Relaxed structures: amorphous SiO2/HfO2 with an oxide layer of 75% Te and 25% Al

Each slab has the added oxide between SiO2 below and HfO2 above. Learned potentials melted, quenched and relaxed it. DFT then relaxed only its middle, for up to 12 steps.

A slab (Al2Hf24O111Si24Te6), relaxed in r2SCAN:
167
Lattice="10.5 0 0 0 10.5 0 0 0 30" pbc="T T F"
O 6.755 5.609 5.493
O 3.919 6.022 5.483
O 9.316 6.219 5.5
O 10.026 8.776 5.499
O 8.464 3.611 5.667
O 1.366 6.71 5.665
O 8.96 0.891 5.882
Si 8.218 5.173 6.066
Si 10.4 7.28 6.067
O 2.693 2.35 6.18
O 5.055 3.831 6.234
Si 5.292 5.45 6.166
O 0.951 0.298 6.347
Si 9.948 10.167 6.349
Si 2.692 6.386 6.517
Si 8.991 2.382 6.586
O 4.995 1.237 6.874
Si 1.38 1.749 6.945
Si 4.161 2.634 6.851
O 0.071 2.704 6.859
O 3.12 7.67 7.411
O 5.401 6.365 7.533
O 5.299 9.043 7.485
O 2.547 5.173 7.61
O 8.339 5.241 7.685
O 10.437 7.407 7.698
O 9.418 9.768 7.848
O 8.08 2.36 7.94
Si 5.199 0.071 8
Si 4.609 7.704 8.068
O 3.86 3.095 8.373
O 1.715 1.569 8.508
O 6.625 0.3 8.708
Si 9.597 8.398 8.697
Si 3.162 4.442 8.938
O 3.906 0.121 8.979
O 8.208 7.57 8.967
Si 7.196 1.802 9.129
Si 8.342 5.941 9.126
O 6.016 2.895 9.495
Si 2.571 0.788 9.658
O 4.446 7.82 9.688
O 4.139 5.379 9.827
O 9.843 5.757 9.787
O 1.942 6.834 9.797
O 2.068 4.048 10.088
O 7.368 5.117 10.104
O 10.323 8.299 10.141
Si 3.45 6.744 10.428
Si 0.443 6.765 10.421
O 8.012 2.268 10.505
O 1.715 10.245 10.502
Si 6.979 3.623 10.623
O 3.121 1.842 10.81
Si 2.407 3.197 11.443
O 0.612 6.418 11.977
O 3.265 6.806 12.022
Te 5.186 0.532 12.142
O 6.436 3.804 12.099
O 3.871 9.767 12.116
O 0.965 2.961 12.16
Al 2.103 10 12.205
Te 8.095 8.998 12.312
O 3.417 3.684 12.599
O 9.043 0.018 12.882
Si 1.849 7.019 12.891
O 6.424 9.664 12.913
O 1.543 8.582 13
O 1.697 0.767 13.304
Si 0.966 2.149 13.574
O 7.544 2.136 13.642
Si 7.028 3.699 13.631
O 4.701 1.34 13.696
O 8.37 7.85 13.703
O 8.026 4.905 13.945
Si 8.695 1.119 14.091
O 9.989 2.041 14.191
O 1.853 6.269 14.289
Hf 3.965 3.136 14.477
O 5.796 3.731 14.633
O 1.763 3.001 14.749
Hf 8.233 6.464 15.229
O 8.35 0.272 15.403
O 3.649 4.808 15.769
Hf 1.325 5.217 15.908
O 9.892 5.701 15.871
O 6.477 5.981 16.026
O 5.906 9.954 15.992
O 0.906 0.642 16.108
O 3.623 1.77 16.083
Te 1.185 9.304 16.107
O 3.041 9.35 16.199
Si 7.461 9.834 16.414
Al 1.902 2.012 16.491
O 8.095 8.313 16.47
Te 4.789 5.998 16.859
Hf 4.416 0.164 17.038
O 1.422 3.561 17.124
O 1.743 6.33 17.425
O 0.84 9.076 17.928
O 7.599 10.327 17.956
O 5.218 4.704 18.092
O 5.397 1.236 18.382
Te 8.659 3.215 18.439
O 2.321 1.542 18.462
O 10.214 1.896 18.459
O 6.038 7.899 18.477
O 9.632 7.08 18.715
Hf 8.031 8.334 18.852
O 3.668 9.762 18.898
O 10.102 4.396 18.961
Hf 1.258 7.356 19.03
Hf 1.413 3.417 19.165
O 7.703 4.521 19.501
O 3.122 7.329 19.62
Hf 6.65 0.803 19.805
O 3.127 4.042 19.794
Te 2.862 0.536 20.016
O 8.302 2.048 19.971
Hf 5.037 4.29 20.107
Hf 4.902 7.913 20.112
O 8.618 9.877 20.116
Hf 9.983 0.794 20.174
Hf 9.148 5.804 20.302
O 7.801 7.15 20.386
O 1.203 10.023 20.4
O 0.672 6.185 20.618
O 0.832 2.358 20.734
O 5.84 2.544 20.672
O 5.515 6.108 20.71
O 5.86 9.696 20.673
O 4.619 0.915 22.346
O 9.869 0.921 22.344
O 4.623 4.416 22.347
O 9.872 4.422 22.346
O 4.625 7.921 22.349
O 9.876 7.914 22.347
O 1.894 0.915 22.54
O 7.143 0.917 22.543
O 1.898 4.416 22.542
O 7.147 4.417 22.541
O 1.902 7.915 22.541
O 7.15 7.914 22.542
Hf 0.78 2.666 22.827
Hf 6.029 2.667 22.83
Hf 0.782 6.167 22.831
Hf 6.033 6.166 22.831
Hf 0.782 9.664 22.827
Hf 6.03 9.665 22.831
Hf 3.365 0.914 23.929
Hf 8.614 0.916 23.928
Hf 3.365 4.413 23.93
Hf 8.617 4.416 23.93
Hf 3.368 7.915 23.932
Hf 8.619 7.915 23.931
O 4.656 2.665 24.299
O 9.907 2.668 24.296
O 4.66 6.163 24.3
O 9.91 6.166 24.302
O 4.66 9.667 24.304
O 9.909 9.668 24.295
O 2.216 2.663 24.356
O 7.466 2.668 24.358
O 2.219 6.166 24.36
O 7.47 6.165 24.36
O 2.218 9.664 24.356
O 7.468 9.665 24.357

A slab (Al2Hf24O111Si24Te6), relaxed in r2SCAN:
167
Lattice="10.5 0 0 0 10.5 0 0 0 30" pbc="T T F"
O 10.116 6.56 5.436
O 10.09 9.16 5.367
O 9.346 1.275 5.451
O 9.196 4.045 5.582
O 2.081 8.043 5.676
Si 0.441 7.893 5.948
O 7.469 5.895 6.117
Si 9.2 10.285 6.142
Si 9.087 5.543 6.227
O 7.614 9.796 6.239
O 4.703 9.292 6.266
O 5.853 1.203 6.433
Si 9.341 2.633 6.371
O 4.55 5.86 6.423
Si 3.198 8.731 6.748
Si 6.062 10.117 6.778
O 5.995 3.833 6.894
Si 6.083 5.442 6.89
O 0.166 2.857 7.273
O 2.293 9.936 7.342
Si 6.465 2.39 7.376
O 8.076 2.392 7.351
O 10.027 10.475 7.547
Si 3.392 6.002 7.624
O 0.282 7.858 7.589
O 1.754 5.787 7.691
O 9.614 5.577 7.804
O 3.493 7.612 7.901
Si 1.002 10.329 8.242
O 6.267 6.156 8.333
Si 0.398 6.431 8.4
O 6.15 9.936 8.394
O 3.85 4.76 8.594
O 1.461 1.271 8.823
Si 0.568 2.601 8.815
O 6.029 2.026 8.893
O 1.4 3.827 9.403
Si 6.238 0.574 9.561
O 1.19 9.393 9.588
O 9.725 2.357 9.711
Si 6.777 6.391 9.846
Si 2.897 4.234 9.871
O 7.746 7.687 9.931
O 0.392 6.532 9.978
O 7.765 0.501 10.177
O 3.503 2.866 10.521
O 7.385 5.032 10.51
O 3.784 8.683 10.527
O 4.982 0.578 10.552
O 5.418 6.66 10.696
Si 8.758 1.661 10.801
Si 2.289 9.262 10.784
O 2.597 5.484 10.93
Si 3.774 1.392 11.236
Si 1.315 6.462 11.319
O 2.55 0.288 11.364
Si 4.941 7.998 11.445
O 7.698 2.664 11.453
O 6.224 9.013 11.608
O 1.665 8.025 11.698
Te 8.111 8.66 11.688
Si 7.421 4.182 11.888
O 9.685 1.061 12.005
O 8.582 6.884 12.118
O 0.467 5.855 12.55
O 4.294 1.792 12.714
O 6.015 4.195 12.691
O 8.674 4.547 12.889
O 4.476 7.625 12.932
Si 9.438 5.975 13.152
O 1.283 2.659 13.275
Te 4.321 3.618 13.394
Te 10.163 1.985 13.704
O 7.834 8.862 13.712
O 0.32 0.37 14.462
Te 3.511 6.93 14.493
O 9.396 6.592 14.615
Te 2.299 0.208 14.734
O 4.594 5.412 14.867
O 4.79 2.879 14.993
O 1.869 8.828 15.054
Te 8.384 8.18 15.429
O 4.55 8.059 15.584
O 6.94 6.976 15.822
O 1.796 6.563 16.08
Al 4.851 4.138 16.3
O 2.446 0.886 16.361
O 6.84 9.324 16.543
Si 5.863 8.01 16.6
Si 1.556 8.128 16.562
O 6.394 4.173 16.983
O 0.163 4.263 17.026
O 3.257 4.269 17.016
Al 1.674 5.056 17.035
O 0.163 8.585 17.162
O 2.761 8.478 17.517
O 5.491 7.887 18.156
O 8.523 2.835 18.709
O 1.75 5.582 18.731
O 8.525 0.144 18.779
O 4.96 2.762 18.785
O 8.503 5.363 18.848
O 8.515 8.133 18.831
Hf 6.79 4.042 18.91
Hf 10.152 3.995 18.941
O 5.068 10.464 18.876
O 1.573 2.958 18.951
O 5.003 5.307 18.964
Hf 10.16 9.429 19.021
O 1.523 10.463 18.966
Hf 6.887 9.371 19.073
Hf 3.327 9.498 19.099
Hf 3.365 3.957 19.223
O 3.319 7.818 20.195
O 0.09 7.879 20.218
Hf 8.517 1.516 20.344
Hf 8.529 6.683 20.296
Hf 1.504 1.502 20.387
Hf 5.074 1.464 20.367
Hf 1.587 6.587 20.427
Hf 5.099 6.643 20.369
O 6.774 2.611 20.532
O 6.685 7.904 20.49
O 10.243 2.584 20.567
O 3.323 2.552 20.711
O 10.338 5.351 20.734
O 3.306 0.069 20.849
O 6.834 0.064 20.783
O 10.218 0.06 20.801
O 6.825 5.377 20.789
O 3.277 5.303 20.866
O 1.545 1.221 22.483
O 5.056 1.216 22.487
O 8.556 1.22 22.485
O 1.54 6.468 22.48
O 5.056 6.465 22.482
O 8.544 6.471 22.483
O 1.545 3.945 22.674
O 5.048 3.939 22.672
O 8.546 3.944 22.676
O 1.551 9.195 22.669
O 5.053 9.192 22.675
O 8.552 9.193 22.68
Hf 3.297 5.058 22.961
Hf 6.797 5.062 22.966
Hf 10.294 5.063 22.964
Hf 3.301 10.311 22.966
Hf 6.804 10.311 22.969
Hf 10.301 10.315 22.967
Hf 1.546 2.478 24.065
Hf 5.049 2.478 24.066
Hf 8.548 2.477 24.066
Hf 1.548 7.728 24.06
Hf 5.05 7.725 24.064
Hf 8.55 7.725 24.067
O 3.298 1.186 24.434
O 6.805 1.187 24.438
O 10.301 1.187 24.441
O 3.298 6.436 24.426
O 6.799 6.436 24.439
O 10.295 6.437 24.436
O 3.297 3.627 24.491
O 6.794 3.628 24.495
O 10.296 3.629 24.493
O 3.298 8.875 24.492
O 6.798 8.877 24.497
O 10.304 8.878 24.493

A slab (Al2Hf24O111Si24Te6), relaxed in r2SCAN:
167
Lattice="10.5 0 0 0 10.5 0 0 0 30" pbc="T T F"
O 8.869 8.301 5.423
O 10.175 5.834 5.544
O 0.759 0.532 5.68
O 0.396 3.266 5.726
O 6.502 7.397 5.67
O 6.655 10.052 5.673
O 6.299 2.237 5.809
O 8.28 4 5.824
O 0.887 8.255 5.985
Si 10.03 7.358 6.111
Si 7.415 8.677 6.067
Si 9.808 4.388 6.219
O 5.803 4.938 6.222
Si 6.811 3.659 6.416
Si 0.844 1.93 6.531
Si 6.358 0.833 6.654
Si 0.954 9.727 6.666
Si 6.037 6.415 6.865
O 2.39 1.992 7.094
O 2.43 9.941 7.334
O 4.859 0.7 7.37
O 4.779 7.23 7.507
O 7.738 0.859 7.553
O 10.222 1.77 7.73
O 9.678 7.114 7.674
O 7.6 8.695 7.71
O 10.159 9.803 7.688
Si 3.263 0.778 7.804
O 9.866 4.404 7.833
O 6.827 3.411 8.012
O 7.197 6.24 8.024
Si 9.21 0.554 8.2
Si 8.287 7.394 8.442
O 2.878 5.903 8.575
O 4.265 3.652 8.831
Si 3.914 7.117 8.85
Si 5.814 3.399 9.23
Si 0.103 4.522 9.248
O 1.567 3.785 9.318
O 3.149 0.967 9.416
Si 3.011 4.509 9.409
O 3.01 8.249 9.608
O 0.427 6.046 9.656
O 8.927 0.228 9.754
O 5.959 1.978 9.945
O 5.026 6.829 10.037
O 8.733 7.51 9.998
O 6.207 4.564 10.254
O 9.556 4.036 10.38
Si 10.145 6.999 10.696
O 3.584 4.86 10.912
Si 2.984 0.856 11.026
Si 5.096 5.519 10.967
O 0.729 8.112 11.071
Si 2.338 8.392 11.117
Si 8.77 0.536 11.326
Si 5.883 1.617 11.515
O 2.345 9.965 11.463
O 9.775 1.767 11.566
O 4.458 0.875 11.734
O 1.994 1.984 11.671
O 7.225 0.766 11.769
Si 9.532 4.488 11.95
O 9.776 6.101 12.004
O 3.091 7.597 12.303
O 9.279 9.923 12.399
Si 0.569 2.12 12.484
O 5.83 2.894 12.486
O 5.71 5.569 12.453
O 8.104 4.188 12.603
O 0.257 3.73 12.744
Si 6.545 4.244 13.017
O 0.536 1.199 13.802
Al 3.294 7.118 13.975
O 2.582 5.511 14.216
Te 9.315 10.366 14.311
O 7.603 9.48 14.366
O 6.385 4.342 14.588
O 4.864 7.074 14.787
Te 3.148 0.333 14.88
O 8.509 1.423 14.975
O 2.386 8.288 14.995
O 3.4 2.126 15.434
Te 1.369 4.872 15.454
Al 5.963 5.769 15.474
Hf 6.293 8.579 15.461
O 4.739 10.068 15.472
O 7.222 6.905 15.742
O 0.685 6.492 16.133
Te 1.012 8.538 16.281
O 2.065 10.398 16.421
O 6.109 2.223 16.683
Te 7.943 2.575 16.818
O 2.631 4.566 16.829
Hf 4.332 3.119 16.928
O 5.454 4.912 16.916
O 6.699 9.053 17.357
O 1.55 8.608 18.086
O 8.085 1.391 18.277
O 3.841 1.584 18.328
O 7.77 3.922 18.338
Te 5.878 10.263 18.545
O 0.515 3.91 18.577
O 4.192 9.367 18.621
O 0.764 1.103 18.678
O 4.09 6.493 18.73
Hf 2.381 0.063 18.817
O 4.139 4.007 18.776
O 0.597 6.354 18.829
O 7.702 6.406 18.788
Hf 5.887 5.307 18.949
Hf 2.305 5.127 19.022
Hf 9.424 5.157 19.099
O 9.452 8.838 19.821
O 6.228 9.069 20.006
Hf 0.552 2.444 20.109
Hf 7.727 2.435 20.17
Hf 4.173 2.562 20.221
Hf 4.083 7.845 20.166
Hf 7.837 7.807 20.221
Hf 0.658 7.88 20.151
O 6.048 3.783 20.272
O 2.324 9.066 20.329
O 2.32 3.7 20.403
O 9.306 3.753 20.459
O 2.546 1.186 20.6
O 5.893 1.274 20.562
O 2.437 6.497 20.638
O 5.844 6.589 20.632
O 9.358 1.279 20.705
O 9.429 6.436 20.72
O 0.656 2.389 22.294
O 4.16 2.384 22.294
O 7.664 2.388 22.298
O 0.66 7.64 22.306
O 4.162 7.635 22.303
O 7.668 7.637 22.302
O 0.663 5.112 22.502
O 4.16 5.108 22.492
O 7.665 5.111 22.497
O 0.664 10.359 22.494
O 4.165 10.357 22.488
O 7.668 10.36 22.492
Hf 2.414 0.974 22.774
Hf 5.916 0.975 22.777
Hf 9.415 0.979 22.78
Hf 2.413 6.226 22.79
Hf 5.912 6.225 22.783
Hf 9.414 6.229 22.791
Hf 0.662 3.637 23.884
Hf 4.16 3.637 23.88
Hf 7.662 3.639 23.884
Hf 0.665 8.893 23.889
Hf 4.166 8.891 23.884
Hf 7.667 8.891 23.885
O 2.41 2.344 24.245
O 5.912 2.344 24.25
O 9.412 2.346 24.255
O 2.414 4.785 24.317
O 5.909 4.786 24.307
O 9.412 4.788 24.317
O 2.414 7.598 24.261
O 5.917 7.595 24.255
O 9.414 7.599 24.264
O 2.417 10.04 24.308
O 5.916 10.037 24.306
O 9.416 10.042 24.312

A slab (Al2Hf24O111Si24Te6), relaxed in r2SCAN:
167
Lattice="10.5 0 0 0 10.5 0 0 0 30" pbc="T T F"
O 4.819 0.511 5.468
O 2.461 5.691 5.631
O 5.513 8.206 5.62
O 1.726 8.403 5.734
O 7.354 10.024 5.735
O 10.147 10.12 5.708
O 2.208 0.648 5.796
O 3.628 3.132 5.822
O 5.112 5.533 5.808
O 7.657 6.452 5.773
O 10.402 6.494 6.001
Si 3.611 1.467 6.144
Si 5.764 9.775 6.063
Si 3.704 4.766 6.234
Si 6.106 6.777 6.211
Si 1.202 9.896 6.214
Si 1.471 6.856 6.269
Si 8.765 9.824 6.552
Si 8.962 6.721 6.743
O 8.879 8.307 7.148
O 8.666 0.412 7.742
O 3.866 1.414 7.745
O 5.441 9.821 7.67
O 6.324 6.992 7.817
O 1.096 9.805 7.818
O 8.414 3.063 7.89
O 3.632 4.993 7.855
O 1.766 6.825 7.878
O 8.94 5.704 8.023
Si 7.987 1.631 8.539
Si 5.03 0.634 8.561
O 6.371 1.542 8.612
Si 3.048 6.274 8.699
Si 8.961 4.293 8.82
O 4.09 7.516 8.898
O 0.04 3.918 9.18
Si 5.642 7.296 9.232
Si 0.951 10.286 9.343
O 0.61 1.367 9.358
O 2.61 3.049 9.675
O 4.452 1.036 10.01
Si 0.993 2.824 9.987
O 7.888 4.362 10.035
O 10.268 9.393 10.01
O 8.373 1.504 10.135
O 5.225 3.592 10.124
O 6.188 8.556 10.057
O 2.336 10.006 10.129
O 5.869 6.039 10.201
Si 4.001 2.587 10.318
O 2.607 5.951 10.251
Si 6.403 4.599 10.648
O 8.454 7.649 11.008
Si 9.928 8.29 11.144
O 0.43 7.038 11.176
Si 7.067 8.408 11.43
Si 7.827 0.98 11.565
O 0.957 2.806 11.59
Si 1.981 6.703 11.585
Si 2.811 9.748 11.675
O 7.537 9.924 11.68
O 6.367 1.617 11.943
O 2.64 8.17 11.874
O 3.818 2.272 11.974
O 4.388 10.085 11.992
O 6.559 4.523 12.236
Si 4.936 1.038 12.454
O 1.991 0.327 12.593
O 10.003 9.082 12.582
O 8.974 1.297 12.684
Al 2.082 2.124 12.735
O 6.358 7.75 12.688
O 2.043 5.844 12.937
Te 10.027 0.073 13.764
O 4.9 1.075 14.034
Te 6.244 4.136 14.099
O 4.656 5.118 14.155
O 2.247 2.774 14.299
O 3.777 7.481 14.325
Hf 5.681 7.248 14.52
O 7.142 5.664 14.639
Te 9.844 6.929 14.696
O 8.613 10.005 14.761
Hf 2.703 5.949 14.878
O 0.602 8.385 14.868
O 6.261 8.996 15.321
O 0.577 5.732 15.403
Hf 5.022 0.19 15.774
O 0.469 1.903 16.089
O 8.689 7.57 16.065
Hf 2.408 2.718 16.274
O 3.723 9.318 16.346
O 6.794 0.955 16.373
O 3.19 4.561 16.449
O 5.967 3.583 16.506
O 3.874 1.531 16.619
O 8.541 2.871 16.58
O 5.105 6.63 16.632
Hf 7.886 9.359 16.594
O 2.447 7.265 16.668
Te 1.657 8.985 16.656
Si 7.014 2.449 16.994
O 9.314 0.181 17.392
Te 9.911 1.94 17.604
O 0.203 8.029 17.72
Hf 4.88 4.901 17.776
Hf 4.264 7.986 17.85
O 6.073 9.273 17.834
O 1.772 2.531 18.277
O 2.496 9.15 18.496
O 6.978 2.272 18.587
O 6.596 5.555 18.585
O 8.314 8.726 18.736
O 3.759 6.209 19.015
O 4.416 3.457 19.288
Te 10.039 8.188 19.439
O 9.534 6.394 19.595
O 4.695 8.675 19.835
Hf 6.594 9.288 19.82
Hf 2.658 2.493 20.003
O 4.188 0.997 20.095
Hf 7.67 5.792 20.144
Hf 5.887 2.33 20.192
Hf 3.029 9.726 20.312
Al 2.736 6.004 20.477
O 2.035 4.35 20.646
O 6.794 0.561 20.69
O 1.699 0.718 20.666
O 6.972 7.545 20.735
O 1.951 7.61 20.696
O 6.878 4.043 20.782
O 3.045 2.401 22.353
O 8.298 2.401 22.371
O 3.041 5.9 22.352
O 8.293 5.905 22.37
O 3.046 9.414 22.354
O 8.302 9.411 22.371
O 0.515 2.401 22.557
O 5.772 2.403 22.563
O 0.513 5.9 22.554
O 5.767 5.905 22.557
O 0.518 9.403 22.559
O 5.773 9.406 22.562
Hf 1.633 0.653 22.839
Hf 1.629 4.151 22.837
Hf 1.627 7.652 22.835
Hf 6.887 0.654 22.856
Hf 6.883 4.154 22.853
Hf 6.882 7.654 22.854
Hf 4.292 2.403 23.944
Hf 4.291 5.903 23.941
Hf 4.295 9.406 23.942
Hf 9.55 2.399 23.954
Hf 9.547 5.899 23.953
Hf 9.552 9.401 23.954
O 3.002 0.658 24.314
O 8.256 0.653 24.332
O 2.998 4.154 24.31
O 8.252 4.152 24.327
O 2.998 7.655 24.304
O 8.252 7.654 24.327
O 0.199 0.65 24.374
O 5.442 0.653 24.376
O 0.194 4.15 24.371
O 5.438 4.156 24.371
O 0.195 7.647 24.369
O 5.437 7.653 24.372

A slab (Al2Hf24O111Si24Te6), relaxed in r2SCAN:
167
Lattice="10.5 0 0 0 10.5 0 0 0 30" pbc="T T F"
O 3.032 5.545 5.401
O 1.016 7.548 5.435
O 3.666 2.724 5.477
O 10.329 9.98 5.626
O 8.821 7.913 5.702
O 6.169 8.656 5.826
O 4.324 0.111 5.862
O 1.853 0.997 6.008
O 9.912 2.078 6.122
O 6.963 6.157 6.066
Si 2.386 6.914 6.082
O 3.54 8.05 6.063
Si 10.304 8.427 6.104
Si 3.625 4.202 6.167
Si 3.38 1.358 6.329
Si 0.332 0.782 6.444
Si 7.364 7.682 6.369
Si 4.714 9.126 6.407
O 5.187 4.408 6.534
O 7.902 3.769 6.554
O 10.488 4.592 6.846
Si 6.7 4.818 6.911
Si 9.413 3.357 6.989
O 2.556 3.998 7.39
O 1.871 6.428 7.566
O 10.494 8.426 7.734
Si 1.29 4.928 7.802
O 3.558 1.579 7.936
O 0.295 0.471 8.048
O 7.48 7.823 7.969
O 4.841 9.188 8.008
O 6.757 5.049 8.523
O 9.469 2.91 8.55
Si 10.331 9.633 8.823
O 4.723 3.605 9.15
O 8.82 9.627 9.348
Si 3.852 2.214 9.362
O 1.012 4.595 9.352
Si 7.617 8.542 9.414
Si 4.947 9.884 9.498
Si 6.221 4.047 9.702
O 4.75 0.96 9.917
O 6.428 9.481 9.941
O 7.391 2.909 10
Si 8.97 3.386 10.01
O 0.768 9.304 10.113
O 2.475 2.521 10.176
O 3.894 9.096 10.373
O 8.884 4.944 10.487
O 7.78 7.361 10.496
Si 1.213 3.501 10.553
O 10.247 2.776 10.835
O 10.242 7.076 11.116
O 6.127 4.753 11.15
Si 8.816 6.371 11.234
O 2.274 7.331 11.182
Si 0.895 8.159 11.254
O 4.807 6.883 11.505
Si 3.692 8.028 11.532
O 1.496 4.303 11.905
Si 5.187 5.498 12.219
O 3.983 4.52 12.611
O 0.876 8.848 12.75
O 8.442 6.262 12.806
O 3.673 8.75 12.965
O 0.2 1.054 13.231
Si 2.494 4.084 13.19
O 2.606 2.426 13.411
O 6.013 5.83 13.6
Si 1.569 1.386 14.084
Si 7.477 6.366 14.097
Te 2.065 8.675 14.227
O 2.419 0.042 14.462
Te 9.462 2.036 14.453
O 2.14 4.836 14.523
O 7.309 7.914 14.63
O 8.534 0.572 15.191
O 7.988 5.489 15.322
O 0.37 8.949 15.313
O 0.709 2.069 15.365
Te 6.186 9.185 15.497
Te 4.701 4.207 15.626
O 4.897 8.004 16.079
O 3.712 2.741 16.3
O 8.863 2.8 16.286
O 3.746 5.595 16.404
O 6.029 1.322 16.835
O 6.085 4.311 16.937
Hf 7.919 1.155 17.141
Hf 8.252 4.599 17.09
Te 0.245 8.352 17.124
O 7.093 9.42 17.127
O 10.144 5.18 17.249
O 2.212 8.673 17.396
Te 1.37 4.476 17.462
Al 4.542 1.85 17.568
Hf 3.769 7.182 17.589
O 9.869 9.928 17.602
O 1.896 6.141 18.397
O 7.688 3.006 18.543
O 3.903 0.643 18.656
O 7.671 5.693 18.741
O 4.603 3.034 18.854
O 0.988 3.481 18.948
O 4.719 5.947 18.903
O 4.664 8.559 18.869
O 8.124 0.47 19.03
O 0.957 0.557 19.268
Hf 6.09 4.296 19.274
Hf 6.561 9.428 19.388
Hf 2.519 9.774 19.358
O 0.568 8.509 19.478
Al 9.794 9.88 19.486
O 8.434 8.53 19.617
Hf 1.248 6.711 20.466
Hf 8.003 6.741 20.474
O 2.798 8.077 20.498
Hf 4.346 1.798 20.557
Hf 8.029 1.883 20.572
Hf 0.902 2.108 20.563
Hf 4.532 7.005 20.606
O 6.195 0.279 20.814
O 6.24 2.892 20.777
O 9.618 2.968 20.785
O 6.31 8.012 20.765
O 2.739 2.793 20.901
O 9.856 6.016 20.86
O 3.013 0.186 21.038
O 9.653 0.307 21.023
O 6.281 5.523 20.971
O 2.849 5.649 21.034
O 1.038 1.481 22.643
O 4.545 1.482 22.638
O 8.048 1.477 22.647
O 1.034 6.728 22.643
O 4.544 6.728 22.639
O 8.04 6.727 22.643
O 1.038 4.203 22.832
O 4.541 4.206 22.832
O 8.039 4.199 22.832
O 1.043 9.456 22.834
O 4.547 9.458 22.823
O 8.049 9.453 22.834
Hf 2.796 0.075 23.121
Hf 6.299 0.075 23.121
Hf 9.795 0.076 23.132
Hf 2.789 5.324 23.125
Hf 6.293 5.324 23.126
Hf 9.788 5.322 23.125
Hf 1.041 2.739 24.224
Hf 4.543 2.74 24.221
Hf 8.041 2.739 24.227
Hf 1.04 7.989 24.224
Hf 4.542 7.992 24.216
Hf 8.042 7.987 24.225
O 2.797 1.451 24.589
O 6.293 1.452 24.59
O 9.796 1.45 24.604
O 2.79 6.703 24.589
O 6.293 6.702 24.595
O 9.79 6.699 24.595
O 2.796 9.142 24.646
O 6.29 9.143 24.647
O 2.79 3.892 24.652
O 6.29 3.893 24.656
O 9.789 3.891 24.652
O 9.792 9.14 24.66
